Relaxed structures from a DFT study of Cu on Ni's site in Ni (Fm-3m)

They can include metastable forms and reference structures, such as a clean host or a free molecule. Learned potentials proposed many of the starting structures, and made any amorphous part.

A periodic cell (CuNi107, net moment 69.8 μB), relaxed in RPBE:
108
Lattice="0 -10.6589 0 -10.6589 0 0 0 0 -10.6589" pbc="T T T"
Ni -7.111 -8.882 -8.882
Ni -3.548 -8.882 -8.882
Cu 0 -8.882 -8.882
Ni -8.872 -7.095 -8.882
Ni -5.329 -7.107 -8.882
Ni -1.787 -7.095 -8.882
Ni -7.102 -5.325 -8.882
Ni -3.557 -5.325 -8.882
Ni 0 -5.334 -8.882
Ni -8.883 -3.553 -8.882
Ni -5.329 -3.553 -8.882
Ni -1.776 -3.553 -8.882
Ni -7.102 -1.781 -8.882
Ni -3.557 -1.781 -8.882
Ni 0 -1.772 -8.882
Ni -8.872 -0.011 -8.882
Ni -5.329 0.001 -8.882
Ni -1.787 -0.011 -8.882
Ni -8.872 -8.882 -7.095
Ni -5.329 -8.882 -7.107
Ni -1.787 -8.882 -7.095
Ni -7.105 -7.105 -7.105
Ni -3.554 -7.105 -7.105
Ni 0 -7.095 -7.095
Ni -8.881 -5.328 -7.105
Ni -5.329 -5.329 -7.104
Ni -1.778 -5.328 -7.105
Ni -7.105 -3.553 -7.104
Ni -3.554 -3.553 -7.104
Ni 0 -3.553 -7.107
Ni -8.881 -1.778 -7.105
Ni -5.329 -1.777 -7.104
Ni -1.778 -1.778 -7.105
Ni -7.105 -0.001 -7.105
Ni -3.554 -0.001 -7.105
Ni 0 -0.011 -7.095
Ni -7.102 -8.882 -5.325
Ni -3.557 -8.882 -5.325
Ni 0 -8.882 -5.334
Ni -8.881 -7.105 -5.328
Ni -5.329 -7.104 -5.329
Ni -1.778 -7.105 -5.328
Ni -7.106 -5.329 -5.329
Ni -3.553 -5.329 -5.329
Ni 0 -5.325 -5.325
Ni -8.881 -3.553 -5.329
Ni -5.329 -3.553 -5.329
Ni -1.778 -3.553 -5.329
Ni -7.106 -1.777 -5.329
Ni -3.553 -1.777 -5.329
Ni 0 -1.781 -5.325
Ni -8.881 -0.001 -5.328
Ni -5.329 -0.001 -5.329
Ni -1.778 -0.001 -5.328
Ni -8.883 -8.882 -3.553
Ni -5.329 -8.882 -3.553
Ni -1.776 -8.882 -3.553
Ni -7.105 -7.104 -3.553
Ni -3.554 -7.104 -3.553
Ni 0 -7.107 -3.553
Ni -8.881 -5.329 -3.553
Ni -5.329 -5.329 -3.553
Ni -1.778 -5.329 -3.553
Ni -7.105 -3.553 -3.553
Ni -3.554 -3.553 -3.553
Ni 0 -3.553 -3.553
Ni -8.881 -1.777 -3.553
Ni -5.329 -1.777 -3.553
Ni -1.778 -1.777 -3.553
Ni -7.105 -0.001 -3.553
Ni -3.554 -0.001 -3.553
Ni 0 0.001 -3.553
Ni -7.102 -8.882 -1.781
Ni -3.557 -8.882 -1.781
Ni 0 -8.882 -1.772
Ni -8.881 -7.105 -1.778
Ni -5.329 -7.104 -1.777
Ni -1.778 -7.105 -1.778
Ni -7.106 -5.329 -1.777
Ni -3.553 -5.329 -1.777
Ni 0 -5.325 -1.781
Ni -8.881 -3.553 -1.777
Ni -5.329 -3.553 -1.777
Ni -1.778 -3.553 -1.777
Ni -7.106 -1.777 -1.777
Ni -3.553 -1.777 -1.777
Ni 0 -1.781 -1.781
Ni -8.881 -0.001 -1.778
Ni -5.329 -0.001 -1.777
Ni -1.778 -0.001 -1.778
Ni -8.872 -8.882 -0.011
Ni -5.329 -8.882 0.001
Ni -1.787 -8.882 -0.011
Ni -7.105 -7.105 -0.001
Ni -3.554 -7.105 -0.001
Ni 0 -7.095 -0.011
Ni -8.881 -5.328 -0.001
Ni -5.329 -5.329 -0.001
Ni -1.778 -5.328 -0.001
Ni -7.105 -3.553 -0.001
Ni -3.554 -3.553 -0.001
Ni 0 -3.553 0.001
Ni -8.881 -1.778 -0.001
Ni -5.329 -1.777 -0.001
Ni -1.778 -1.778 -0.001
Ni -7.105 -0.001 -0.001
Ni -3.554 -0.001 -0.001
Ni 0 -0.011 -0.011

A periodic cell (CuNi107, net moment 66.4 μB), relaxed in PBEsol:
108
Lattice="0 -10.388 0 -10.388 0 0 0 0 -10.388" pbc="T T T"
Ni -6.929 -8.657 -8.657
Ni -3.459 -8.657 -8.657
Cu 0 -8.657 -8.657
Ni -8.648 -6.916 -8.657
Ni -5.194 -6.926 -8.657
Ni -1.74 -6.916 -8.657
Ni -6.921 -5.19 -8.657
Ni -3.467 -5.19 -8.657
Ni 0 -5.198 -8.657
Ni -8.657 -3.463 -8.657
Ni -5.194 -3.463 -8.657
Ni -1.731 -3.463 -8.657
Ni -6.921 -1.735 -8.657
Ni -3.467 -1.735 -8.657
Ni 0 -1.727 -8.657
Ni -8.648 -0.009 -8.657
Ni -5.194 0 -8.657
Ni -1.74 -0.009 -8.657
Ni -8.648 -8.657 -6.916
Ni -5.194 -8.657 -6.926
Ni -1.74 -8.657 -6.916
Ni -6.924 -6.924 -6.924
Ni -3.464 -6.924 -6.924
Ni 0 -6.916 -6.916
Ni -8.656 -5.193 -6.924
Ni -5.194 -5.194 -6.924
Ni -1.732 -5.193 -6.924
Ni -6.925 -3.463 -6.924
Ni -3.463 -3.463 -6.924
Ni 0 -3.463 -6.926
Ni -8.656 -1.732 -6.924
Ni -5.194 -1.732 -6.924
Ni -1.732 -1.732 -6.924
Ni -6.924 -0.001 -6.924
Ni -3.464 -0.001 -6.924
Ni 0 -0.009 -6.916
Ni -6.921 -8.657 -5.19
Ni -3.467 -8.657 -5.19
Ni 0 -8.657 -5.198
Ni -8.656 -6.924 -5.193
Ni -5.194 -6.924 -5.194
Ni -1.732 -6.924 -5.193
Ni -6.925 -5.194 -5.194
Ni -3.463 -5.194 -5.194
Ni 0 -5.19 -5.19
Ni -8.655 -3.463 -5.194
Ni -5.194 -3.463 -5.193
Ni -1.733 -3.463 -5.194
Ni -6.925 -1.731 -5.194
Ni -3.463 -1.731 -5.194
Ni 0 -1.735 -5.19
Ni -8.656 -0.001 -5.193
Ni -5.194 -0.002 -5.194
Ni -1.732 -0.001 -5.193
Ni -8.657 -8.657 -3.463
Ni -5.194 -8.657 -3.463
Ni -1.731 -8.657 -3.463
Ni -6.925 -6.924 -3.463
Ni -3.463 -6.924 -3.463
Ni 0 -6.926 -3.463
Ni -8.655 -5.194 -3.463
Ni -5.194 -5.193 -3.463
Ni -1.733 -5.194 -3.463
Ni -6.925 -3.463 -3.463
Ni -3.463 -3.463 -3.463
Ni 0 -3.463 -3.463
Ni -8.655 -1.732 -3.463
Ni -5.194 -1.732 -3.463
Ni -1.733 -1.732 -3.463
Ni -6.925 -0.002 -3.463
Ni -3.463 -0.002 -3.463
Ni 0 0 -3.463
Ni -6.921 -8.657 -1.735
Ni -3.467 -8.657 -1.735
Ni 0 -8.657 -1.727
Ni -8.656 -6.924 -1.732
Ni -5.194 -6.924 -1.732
Ni -1.732 -6.924 -1.732
Ni -6.925 -5.194 -1.731
Ni -3.463 -5.194 -1.731
Ni 0 -5.19 -1.735
Ni -8.655 -3.463 -1.732
Ni -5.194 -3.463 -1.732
Ni -1.733 -3.463 -1.732
Ni -6.925 -1.731 -1.731
Ni -3.463 -1.731 -1.731
Ni 0 -1.735 -1.735
Ni -8.656 -0.001 -1.732
Ni -5.194 -0.002 -1.732
Ni -1.732 -0.001 -1.732
Ni -8.648 -8.657 -0.009
Ni -5.194 -8.657 0
Ni -1.74 -8.657 -0.009
Ni -6.924 -6.924 -0.001
Ni -3.464 -6.924 -0.001
Ni 0 -6.916 -0.009
Ni -8.656 -5.193 -0.001
Ni -5.194 -5.194 -0.002
Ni -1.732 -5.193 -0.001
Ni -6.925 -3.463 -0.002
Ni -3.463 -3.463 -0.002
Ni 0 -3.463 0
Ni -8.656 -1.732 -0.001
Ni -5.194 -1.732 -0.002
Ni -1.732 -1.732 -0.001
Ni -6.924 -0.001 -0.001
Ni -3.464 -0.001 -0.001
Ni 0 -0.009 -0.009
